Relaxed structures from a DFT study of these cases:
- Au (Fm-3m)
- pseudomorphic Au on bare WC(0001), ending in W

They can include metastable forms and reference structures, such as a clean host or a free molecule. Learned potentials proposed many of the starting structures, and made any amorphous part.

Whole layers (AuC3W4), relaxed in r2SCAN+rVV10 with the first 3 atoms held:
8
Lattice="2.5176 1.4536 0 -2.5176 1.4536 0 0 0 30.5" pbc="T T F"
W 0 0 2
C -0.839 1.454 3.416
W 0 0 4.833
C -0.839 1.454 6.249
W 0 0 7.669
C -0.839 1.454 9.098
W 0 0 10.474
Au 0.839 1.454 12.83

Whole layers (AuC3W4), relaxed in r2SCAN+rVV10 with the first 3 atoms held:
8
Lattice="2.5176 1.4536 0 -2.5176 1.4536 0 0 0 30.5" pbc="T T F"
W 0 0 2
C -0.839 1.454 3.416
W 0 0 4.833
C -0.839 1.454 6.25
W -2.517 1.454 7.668
C -0.837 1.454 9.1
W -2.516 1.454 10.471
Au -0.835 1.454 12.739

Whole layers (AuC3W4), relaxed in PBEsol with the first 3 atoms held:
8
Lattice="2.5176 1.4536 0 -2.5176 1.4536 0 0 0 30.5" pbc="T T F"
W 0 0 2
C -0.839 1.454 3.416
W 0 0 4.833
C -0.839 1.454 6.244
W 0 0 7.659
C -0.839 1.454 9.085
W 0 0 10.453
Au -0.839 1.454 12.701

Whole layers (AuC3W4), relaxed in rev-vdW-DF2 with the first 3 atoms held:
8
Lattice="2.5176 1.4536 0 -2.5176 1.4536 0 0 0 30.5" pbc="T T F"
W 0 0 2
C -0.839 1.454 3.416
W 0 0 4.833
C -0.839 1.454 6.256
W 0 0 7.682
C -0.839 1.454 9.118
W 0 0 10.497
Au -0.839 1.453 12.789

Whole layers (AuC3W4), relaxed in RPBE with the first 3 atoms held:
8
Lattice="2.5176 1.4536 0 -2.5176 1.4536 0 0 0 30.5" pbc="T T F"
W 0 0 2
C -0.839 1.454 3.416
W 0 0 4.833
C -0.839 1.454 6.268
W 0 0 7.703
C -0.84 1.453 9.152
W 2.517 1.453 10.539
Au -0.84 1.453 12.894

Whole layers (Au2C3W4), relaxed in r2SCAN+rVV10 with the first 3 atoms held:
9
Lattice="2.5176 1.4536 0 -2.5176 1.4536 0 0 0 30.5" pbc="T T F"
W 0 0 2
C -0.839 1.454 3.416
W 0 0 4.833
C -0.839 1.454 6.258
W -2.516 1.454 7.666
C -0.837 1.454 9.107
W -2.515 1.454 10.463
Au -0.836 1.454 12.696
Au -2.515 1.454 15.061

Whole layers (Au2C3W4), relaxed in r2SCAN+rVV10 with the first 3 atoms held:
9
Lattice="2.5176 1.4536 0 -2.5176 1.4536 0 0 0 30.5" pbc="T T F"
W 0 0 2
C -0.839 1.454 3.416
W 0 0 4.833
C -0.839 1.454 6.257
W 0 0 7.666
C -0.839 1.454 9.106
W -2.517 1.454 10.464
Au -0.837 1.454 12.692
Au 0.846 1.454 15.038

Whole layers (Au2C3W4), relaxed in r2SCAN+rVV10 with the first 3 atoms held:
9
Lattice="2.5176 1.4536 0 -2.5176 1.4536 0 0 0 30.5" pbc="T T F"
W 0 0 2
C -0.839 1.454 3.416
W 0 0 4.833
C -0.84 1.454 6.252
W 2.516 1.453 7.67
C -0.841 1.453 9.1
W 2.515 1.453 10.475
Au 0.837 1.453 12.804
Au 2.517 1.453 15.212

Whole layers (Au2C3W4), relaxed in r2SCAN+rVV10 with the first 3 atoms held:
9
Lattice="2.5176 1.4536 0 -2.5176 1.4536 0 0 0 30.5" pbc="T T F"
W 0 0 2
C -0.839 1.454 3.416
W 0 0 4.833
C -0.839 1.454 6.252
W 0.001 0 7.669
C -0.839 1.454 9.099
W -2.517 1.454 10.473
Au 0.843 1.454 12.793
Au -0.833 1.454 15.169

Whole layers (Au2C3W4), relaxed in PBEsol with the first 3 atoms held:
9
Lattice="2.5176 1.4536 0 -2.5176 1.4536 0 0 0 30.5" pbc="T T F"
W 0 0 2
C -0.839 1.454 3.416
W 0 0 4.833
C -0.839 1.454 6.251
W 0.001 0 7.658
C -0.838 1.454 9.091
W -2.516 1.454 10.448
Au -0.837 1.454 12.663
Au 0.841 1.454 14.99

Whole layers (Au2C3W4), relaxed in rev-vdW-DF2 with the first 3 atoms held:
9
Lattice="2.5176 1.4536 0 -2.5176 1.4536 0 0 0 30.5" pbc="T T F"
W 0 0 2
C -0.839 1.454 3.416
W 0 0 4.833
C -0.839 1.454 6.263
W 0 0 7.68
C -0.839 1.454 9.124
W -2.517 1.454 10.492
Au -0.836 1.454 12.744
Au 0.847 1.456 15.139

Whole layers (Au2C3W4), relaxed in RPBE with the first 3 atoms held:
9
Lattice="2.5176 1.4536 0 -2.5176 1.4536 0 0 0 30.5" pbc="T T F"
W 0 0 2
C -0.839 1.454 3.416
W 0 0 4.833
C -0.84 1.454 6.275
W 2.517 1.454 7.702
C -0.84 1.453 9.158
W 2.516 1.453 10.536
Au -0.84 1.453 12.846
Au 0.838 1.453 15.337

Whole layers (Au3C3W4), relaxed in r2SCAN+rVV10 with the first 3 atoms held:
10
Lattice="2.5176 1.4536 0 -2.5176 1.4536 0 0 0 30.5" pbc="T T F"
W 0 0 2
C -0.839 1.454 3.416
W 0 0 4.833
C -0.84 1.453 6.256
W 2.517 1.453 7.666
C -0.84 1.453 9.105
W 2.516 1.452 10.463
Au -0.842 1.451 12.694
Au 0.829 1.446 15.046
Au -0.854 1.442 17.452

Whole layers (Au3C3W4), relaxed in r2SCAN+rVV10 with the first 3 atoms held:
10
Lattice="2.5176 1.4536 0 -2.5176 1.4536 0 0 0 30.5" pbc="T T F"
W 0 0 2
C -0.839 1.454 3.416
W 0 0 4.833
C -0.839 1.454 6.256
W 0 0 7.666
C -0.839 1.453 9.105
W -2.517 1.454 10.463
Au -0.838 1.454 12.695
Au 0.842 1.453 15.039
Au -2.514 1.453 17.43

Whole layers (Au3C3W4), relaxed in r2SCAN+rVV10 with the first 3 atoms held:
10
Lattice="2.5176 1.4536 0 -2.5176 1.4536 0 0 0 30.5" pbc="T T F"
W 0 0 2
C -0.839 1.454 3.416
W 0 0 4.833
C -0.84 1.453 6.256
W 2.517 1.453 7.666
C -0.84 1.453 9.106
W 2.516 1.453 10.461
Au -0.842 1.453 12.699
Au 2.507 1.45 15.066
Au -0.854 1.449 17.462

Whole layers (Au3C3W4), relaxed in r2SCAN+rVV10 with the first 3 atoms held:
10
Lattice="2.5176 1.4536 0 -2.5176 1.4536 0 0 0 30.5" pbc="T T F"
W 0 0 2
C -0.839 1.454 3.416
W 0 0 4.833
C -0.839 1.454 6.256
W 0 0 7.666
C -0.84 1.454 9.106
W 2.517 1.454 10.462
Au -0.841 1.454 12.701
Au 2.513 1.454 15.06
Au 0.834 1.454 17.444

Whole layers (Au3C3W4), relaxed in r2SCAN+rVV10 with the first 3 atoms held:
10
Lattice="2.5176 1.4536 0 -2.5176 1.4536 0 0 0 30.5" pbc="T T F"
W 0 0 2
C -0.839 1.454 3.416
W 0 0 4.833
C -0.839 1.454 6.253
W 0 0 7.669
C -0.84 1.454 9.1
W 2.517 1.454 10.469
Au 0.837 1.454 12.791
Au -0.85 1.453 15.146
Au 0.822 1.452 17.553

Whole layers (Au3C3W4), relaxed in r2SCAN+rVV10 with the first 3 atoms held:
10
Lattice="2.5176 1.4536 0 -2.5176 1.4536 0 0 0 30.5" pbc="T T F"
W 0 0 2
C -0.839 1.454 3.416
W 0 0 4.833
C -0.839 1.454 6.253
W -2.517 1.453 7.669
C -0.838 1.453 9.1
W -2.517 1.453 10.469
Au 0.842 1.453 12.791
Au -0.833 1.453 15.135
Au -2.508 1.453 17.524

Whole layers (Au3C3W4), relaxed in r2SCAN+rVV10 with the first 3 atoms held:
10
Lattice="2.5176 1.4536 0 -2.5176 1.4536 0 0 0 30.5" pbc="T T F"
W 0 0 2
C -0.839 1.454 3.416
W 0 0 4.833
C -0.839 1.454 6.253
W 0.001 0 7.669
C -0.838 1.454 9.099
W -2.517 1.454 10.468
Au 0.841 1.453 12.797
Au -2.511 1.453 15.17
Au 0.849 1.453 17.564

Whole layers (Au3C3W4), relaxed in r2SCAN+rVV10 with the first 3 atoms held:
10
Lattice="2.5176 1.4536 0 -2.5176 1.4536 0 0 0 30.5" pbc="T T F"
W 0 0 2
C -0.839 1.454 3.416
W 0 0 4.833
C -0.839 1.453 6.253
W -2.517 1.453 7.669
C -0.838 1.453 9.099
W -2.516 1.453 10.468
Au 0.844 1.451 12.799
Au -2.504 1.447 15.163
Au -0.82 1.445 17.544

Whole layers (Au3C3W4), relaxed in PBEsol with the first 3 atoms held:
10
Lattice="2.5176 1.4536 0 -2.5176 1.4536 0 0 0 30.5" pbc="T T F"
W 0 0 2
C -0.839 1.454 3.416
W 0 0 4.833
C -0.84 1.453 6.25
W 2.516 1.453 7.658
C -0.842 1.452 9.091
W 2.514 1.452 10.446
Au -0.844 1.451 12.667
Au 0.825 1.447 14.998
Au 2.497 1.444 17.355

Whole layers (Au3C3W4), relaxed in rev-vdW-DF2 with the first 3 atoms held:
10
Lattice="2.5176 1.4536 0 -2.5176 1.4536 0 0 0 30.5" pbc="T T F"
W 0 0 2
C -0.839 1.454 3.416
W 0 0 4.833
C -0.84 1.453 6.263
W 2.517 1.453 7.68
C -0.841 1.453 9.124
W 2.516 1.453 10.491
Au -0.84 1.453 12.744
Au 0.839 1.453 15.128
Au 2.517 1.453 17.557

Whole layers (Au3C3W4), relaxed in RPBE with the first 3 atoms held:
10
Lattice="2.5176 1.4536 0 -2.5176 1.4536 0 0 0 30.5" pbc="T T F"
W 0 0 2
C -0.839 1.454 3.416
W 0 0 4.833
C -0.839 1.454 6.276
W 0 0 7.702
C -0.839 1.454 9.159
W 0 0 10.533
Au -0.839 1.454 12.834
Au 0.84 1.454 15.291
Au -2.517 1.453 17.821
